Relaxed structures: BaAu2SnS4

Films of BaAu2SnS4 with (010) faces were cut to different thicknesses. Each has the bulk's composition, and bare surfaces. Indices refer to the conventional cell of the ordered crystal (I222). The in-plane lattice was held at the bulk's, and all atoms relaxed.

The (010) surface of BaAu2SnS4 (I222), 3.8 Å film, relaxed in HSE06:
8
Lattice="8.2002 0 0 0 6.5499 0 0 0 15.7458" pbc="T T F"
S 6.653 1.916 6.575
S 1.547 4.634 6.575
Au 1.564 0 7.873
Au 6.636 0 7.873
Sn 0 3.275 7.873
Ba 4.1 3.275 7.873
S 1.547 1.916 9.171
S 6.653 4.634 9.171

The (010) surface of BaAu2SnS4 (I222), 3.8 Å film, relaxed in PBEsol:
8
Lattice="8.1244 0 0 0 6.5033 0 0 0 15.7458" pbc="T T F"
S 6.578 1.883 6.562
S 1.547 4.621 6.562
Au 1.524 0 7.873
Au 6.601 0 7.873
Sn 0 3.252 7.873
Ba 4.062 3.252 7.873
S 1.547 1.883 9.183
S 6.578 4.621 9.183

The (010) surface of BaAu2SnS4 (I222), 3.8 Å film, relaxed in r2SCAN:
8
Lattice="8.2214 0 0 0 6.5548 0 0 0 15.7458" pbc="T T F"
S 6.678 1.906 6.564
S 1.543 4.649 6.564
Au 1.55 0 7.873
Au 6.672 0 7.873
Sn 0 3.277 7.873
Ba 4.111 3.277 7.873
S 1.543 1.906 9.182
S 6.678 4.649 9.182

The (010) surface of BaAu2SnS4 (I222), 7.7 Å film, relaxed in HSE06:
16
Lattice="8.2002 0 0 0 6.5499 0 0 0 19.593" pbc="T T F"
S 6.498 2.052 6.367
S 1.702 4.498 6.367
Au 6.657 0.095 7.593
Sn 0 3.275 7.553
Au 1.544 6.455 7.593
Ba 4.1 3.275 8.236
S 1.353 1.783 8.945
S 6.847 4.767 8.945
S 5.453 1.492 10.648
S 2.747 5.058 10.648
Ba 0 0 11.357
Sn 4.1 0 12.04
Au 2.557 3.18 12
Au 5.644 3.37 12
S 2.398 1.223 13.226
S 5.802 5.327 13.226

The (010) surface of BaAu2SnS4 (I222), 7.7 Å film, relaxed in PBEsol:
16
Lattice="8.1244 0 0 0 6.5033 0 0 0 19.593" pbc="T T F"
S 6.457 1.995 6.436
S 1.668 4.509 6.436
Au 6.625 0.094 7.721
Sn 0 3.252 7.658
Au 1.5 6.409 7.721
Ba 4.062 3.252 8.219
S 1.382 1.775 9.062
S 6.742 4.728 9.062
S 5.444 1.476 10.531
S 2.68 5.027 10.531
Ba 0 0 11.374
Sn 4.062 0 11.935
Au 2.563 3.157 11.872
Au 5.562 3.346 11.872
S 2.395 1.257 13.157
S 5.73 5.246 13.157

The (010) surface of BaAu2SnS4 (I222), 7.7 Å film, relaxed in r2SCAN:
16
Lattice="8.2214 0 0 0 6.5548 0 0 0 19.593" pbc="T T F"
S 6.547 2.022 6.389
S 1.674 4.533 6.389
Au 6.695 0.084 7.647
Sn 0 3.277 7.6
Au 1.526 6.471 7.647
Ba 4.111 3.277 8.204
S 1.37 1.793 9.002
S 6.851 4.762 9.002
S 5.481 1.484 10.591
S 2.741 5.07 10.591
Ba 0 0 11.389
Au 2.584 3.194 11.946
Au 5.637 3.361 11.946
Sn 4.111 0 11.993
S 2.436 1.256 13.204
S 5.785 5.299 13.204

The (010) surface of BaAu2SnS4 (I222), 11.5 Å film, relaxed in HSE06:
24
Lattice="8.2002 0 0 0 6.5499 0 0 0 23.4402" pbc="T T F"
S 6.535 2.038 6.304
S 1.665 4.512 6.304
Au 6.671 0.078 7.537
Sn 0 3.275 7.537
Au 1.529 6.472 7.537
Ba 4.1 3.275 8.048
S 1.357 1.783 8.923
S 6.844 4.767 8.923
S 5.578 1.376 10.393
S 2.623 5.174 10.393
Ba 0 0 11.72
Sn 4.1 0 11.72
Au 2.584 3.275 11.72
Au 5.616 3.275 11.72
S 2.623 1.376 13.048
S 5.578 5.174 13.048
S 6.844 1.783 14.517
S 1.357 4.767 14.517
Ba 4.1 3.275 15.392
Au 1.529 0.078 15.903
Sn 0 3.275 15.903
Au 6.671 6.472 15.903
S 1.665 2.038 17.136
S 6.535 4.512 17.136

The (010) surface of BaAu2SnS4 (I222), 11.5 Å film, relaxed in PBEsol:
24
Lattice="8.1244 0 0 0 6.5033 0 0 0 23.4402" pbc="T T F"
S 6.481 1.991 6.453
S 1.643 4.513 6.453
Au 6.637 0.084 7.738
Sn 0 3.252 7.71
Au 1.487 6.419 7.738
Ba 4.062 3.252 8.167
S 1.373 1.767 9.115
S 6.752 4.736 9.115
S 5.55 1.376 10.375
S 2.575 5.127 10.375
Ba 0 0 11.72
Sn 4.062 0 11.72
Au 2.58 3.252 11.72
Au 5.544 3.252 11.72
S 2.575 1.376 13.065
S 5.55 5.127 13.065
S 6.752 1.767 14.325
S 1.373 4.736 14.325
Ba 4.062 3.252 15.273
Au 1.487 0.084 15.702
Sn 0 3.252 15.731
Au 6.637 6.419 15.702
S 1.643 1.991 16.988
S 6.481 4.513 16.988

The (010) surface of BaAu2SnS4 (I222), 11.5 Å film, relaxed in r2SCAN:
24
Lattice="8.2214 0 0 0 6.5548 0 0 0 23.4402" pbc="T T F"
S 6.574 2.016 6.351
S 1.648 4.539 6.351
Au 6.709 0.071 7.608
Sn 0 3.277 7.601
Au 1.513 6.484 7.608
Ba 4.111 3.277 8.076
S 1.364 1.786 8.999
S 6.857 4.769 8.999
S 5.591 1.383 10.382
S 2.63 5.171 10.382
Ba 0 0 11.72
Sn 4.111 0 11.72
Au 2.609 3.277 11.72
Au 5.612 3.277 11.72
S 2.63 1.383 13.058
S 5.591 5.171 13.058
S 6.857 1.786 14.441
S 1.364 4.769 14.441
Ba 4.111 3.277 15.364
Au 1.513 0.071 15.832
Sn 0 3.277 15.839
Au 6.709 6.484 15.832
S 1.648 2.016 17.09
S 6.574 4.539 17.09
